Relaxed structures: Fm-3m LiI(110) on P21/c Ba2TiO4(10-1)

3 cells of LiI(110) on 1 of Ba2TiO4(10-1), with [1-1-2] along [010]; the film is strained by +4.7% and +1.5% in the plane and −1.5% along its normal. The learned potential PET-MAD placed the film on the substrate, for up to three pairs of terminations. DFT then relaxed up to 6 Å on each side of the interface, with the rest of the substrate held and the rest of the film rigid, and the same atoms of each slab alone.

The interface (24 Ba, 27 I, 27 Li, 48 O and 12 Ti atoms), relaxed in r2SCAN+rVV10:
138
Lattice="7.6536 0 0 0 10.497 0 0 0 50.4" pbc="T T F"
O 0.936 0.413 7.292
O 4.827 2.398 7.408
Ba 2.191 2.599 7.77
O 3.703 9.778 8.012
Ba 6.048 0.283 8.236
O 7.555 3.457 8.449
O 5.271 5.269 8.417
Ti 5.717 3.523 8.493
Ti 1.97 10.087 8.505
Ba 3.798 7.308 8.703
Ba 0.019 6.218 8.94
O 1.312 8.497 9.078
O 1.928 0.828 9.872
O 2.398 5.77 10.133
O 5.297 2.916 10.161
O 5.892 7.609 10.198
O 6.219 10.436 11.045
Ba 0.02 2.288 11.333
O 7.563 5.057 11.358
Ba 4.984 5.149 11.505
Ti 5.535 8.811 11.512
Ba 3.81 1.307 11.715
Ti 1.672 5.25 11.701
Ba 1.205 8.904 11.702
O 3.757 8.923 11.717
O 2.439 3.667 12.148
O 2.032 6.476 12.999
O 1.341 0.73 13.132
O 6.312 8.313 13.097
O 5.622 2.567 13.23
O 5.209 5.358 14.171
O 3.91 0.063 14.428
Ba 6.448 0.152 14.534
Ba 3.83 7.769 14.49
Ti 5.966 3.741 14.575
Ti 2.139 0.236 14.697
Ba 2.622 3.825 14.737
O 0.083 3.913 14.843
Ba 0.004 6.705 14.781
O 1.383 9.116 15.1
O 1.795 1.409 16.041
O 5.168 3.247 16.139
O 2.486 6.16 16.174
O 5.859 7.997 16.273
O 6.271 0.291 17.213
Ba 7.65 2.702 17.533
O 7.57 5.494 17.471
Ba 5.032 5.582 17.577
Ti 5.514 9.171 17.617
Ti 1.687 5.666 17.739
Ba 3.823 1.638 17.823
Ba 1.205 9.255 17.779
O 3.744 9.344 17.885
O 2.444 4.049 18.143
O 2.032 6.84 19.083
O 1.341 1.093 19.217
O 6.312 8.677 19.182
O 5.622 2.931 19.315
O 5.287 5.71 20.193
O 3.862 0.613 20.516
Ba 6.415 0.497 20.618
Ba 3.845 8.112 20.566
Ti 5.96 4.098 20.673
Ti 2.087 0.529 20.781
Ba 2.622 4.102 20.832
Ba 0.005 7.037 20.752
O 0.057 4.272 21.047
O 1.367 9.357 20.983
O 1.49 1.543 22.182
O 2.993 6.286 22.206
O 5.199 3.594 22.263
O 5.87 8.509 22.304
O 3.407 9.845 23.248
O 6.128 0.635 23.412
O 0.417 6.675 23.412
Ba 7.476 2.934 23.578
Ti 5.145 9.59 23.577
Ba 3.66 2.047 23.718
O 2.046 4.114 23.73
Ti 2.058 5.927 23.697
Ba 0.895 9.315 23.661
Ba 5.461 6.282 23.854
O 3.091 6.605 25.048
O 5.318 8.677 25.132
Li 3.579 8.259 25.742
I 5.334 3.785 26.394
I 2.37 0.377 26.521
Li 2.916 5.658 26.657
I 0.296 7.231 26.828
Li 5.904 8.947 26.842
Li 3.991 2.073 28.646
I 1.621 3.876 28.604
I 4.079 7.446 28.573
I 6.47 0.417 28.657
Li 1.36 9.149 28.727
Li 6.834 5.506 28.755
Li 0.262 2.133 30.643
I 2.729 0.385 30.704
I 5.357 3.9 30.658
Li 2.764 5.586 30.681
Li 5.351 9.185 30.709
I 0.231 7.386 30.793
I 6.601 0.389 32.786
Li 4.05 2.138 32.786
I 1.499 3.888 32.786
Li 6.601 5.637 32.786
I 4.05 7.387 32.786
Li 1.499 9.136 32.786
I 2.774 0.389 34.865
Li 0.223 2.138 34.865
I 5.325 3.888 34.865
Li 2.774 5.637 34.865
I 0.223 7.387 34.865
Li 5.325 9.136 34.865
I 6.601 0.389 36.945
Li 4.05 2.138 36.945
I 1.499 3.888 36.945
Li 6.601 5.637 36.945
I 4.05 7.387 36.945
Li 1.499 9.136 36.945
Li 0.215 2.151 38.91
Li 2.766 5.65 38.91
Li 5.317 9.149 38.91
I 2.772 0.386 38.99
I 5.323 3.885 38.99
I 0.221 7.384 38.99
I 6.606 0.394 41.029
I 1.504 3.893 41.029
I 4.055 7.392 41.029
Li 4.064 2.152 41.302
Li 6.615 5.651 41.302
Li 1.513 9.15 41.302
Li 0.231 2.144 42.743
Li 2.783 5.643 42.743
Li 5.334 9.142 42.743
I 2.792 0.392 43.162
I 5.343 3.89 43.162
I 0.241 7.389 43.162

The strained slab of Fm-3m LiI(110) alone (27 I and 27 Li atoms), relaxed in r2SCAN+rVV10:
54
Lattice="7.6536 0 0 0 10.497 0 0 0 30.24" pbc="T T F"
I 2.757 0.393 6.835
I 5.428 3.802 6.838
I 0.083 7.456 6.809
Li 0.471 1.969 7.31
Li 3.222 5.324 7.338
Li 5.48 9.019 7.278
Li 4.091 2.078 8.729
Li 6.653 5.652 8.689
Li 1.454 9.104 8.665
I 6.585 0.398 9
I 1.51 3.921 8.953
I 3.998 7.391 8.953
I 2.769 0.397 11.011
I 5.324 3.897 11.006
I 0.207 7.391 11.004
Li 0.251 2.138 11.095
Li 2.797 5.641 11.08
Li 5.356 9.125 11.096
I 6.599 0.396 13.054
Li 4.047 2.146 13.054
I 1.496 3.895 13.054
Li 6.599 5.645 13.054
I 4.047 7.394 13.054
Li 1.496 9.144 13.054
I 2.772 0.396 15.134
Li 0.221 2.146 15.134
I 5.323 3.895 15.134
Li 2.772 5.645 15.134
I 0.221 7.394 15.134
Li 5.323 9.144 15.134
I 6.599 0.396 17.214
Li 4.047 2.146 17.214
I 1.496 3.895 17.214
Li 6.599 5.645 17.214
I 4.047 7.394 17.214
Li 1.496 9.144 17.214
Li 0.212 2.159 19.179
Li 2.764 5.658 19.179
Li 5.315 9.157 19.179
I 2.77 0.394 19.259
I 5.321 3.893 19.259
I 0.218 7.392 19.259
I 6.604 0.402 21.298
I 1.501 3.901 21.298
I 4.052 7.4 21.298
Li 4.062 2.159 21.57
Li 6.613 5.658 21.57
Li 1.51 9.157 21.57
Li 0.229 2.151 23.012
Li 2.78 5.651 23.012
Li 5.331 9.149 23.012
I 2.789 0.399 23.431
I 5.341 3.898 23.431
I 0.238 7.397 23.431
